Relaxed crystal structures

CsDyCdSe3 (Cmcm), relaxed in HSE06:
{"group": "Cmcm", "cell": {"a": 4.284, "b": 16.216, "c": 11.159}, "sites": [["Cs", "4c", 0, 0.2568, 0.25], ["Dy", "4a", 0, 0, 0], ["Cd", "4c", 0, 0.5399, 0.25], ["Se", "4c", 0, 0.9409, 0.25], ["Se", "8f", 0, 0.3834, 0.5459]]}

BaCaCdSe3 (Cmcm), relaxed in HSE06:
{"group": "Cmcm", "cell": {"a": 4.355, "b": 14.449, "c": 11.161}, "sites": [["Ba", "4c", 0, 0.2445, 0.25], ["Ca", "4a", 0, 0, 0], ["Cd", "4c", 0, 0.5249, 0.25], ["Se", "4c", 0, 0.9173, 0.25], ["Se", "8f", 0, 0.3648, 0.5648]]}

Cs2CdSe2 (Ibam), relaxed in HSE06:
{"group": "Ibam", "cell": {"a": 7.688, "b": 14.542, "c": 7.04}, "sites": [["Cs", "8j", 0.1678, 0.3542, 0], ["Cd", "4a", 0, 0, 0.25], ["Se", "8j", 0.1863, 0.1005, 0]]}

Cd4BeSe5 (I-4), relaxed in HSE06:
{"group": "I-4", "cell": {"a": 9.351, "c": 5.954}, "sites": [["Cd", "8g", 0.1037, 0.2907, 0.4994], ["Be", "2a", 0, 0, 0], ["Se", "2c", 0, 0.5, 0.25], ["Se", "8g", 0.085, 0.8202, 0.7842]]}
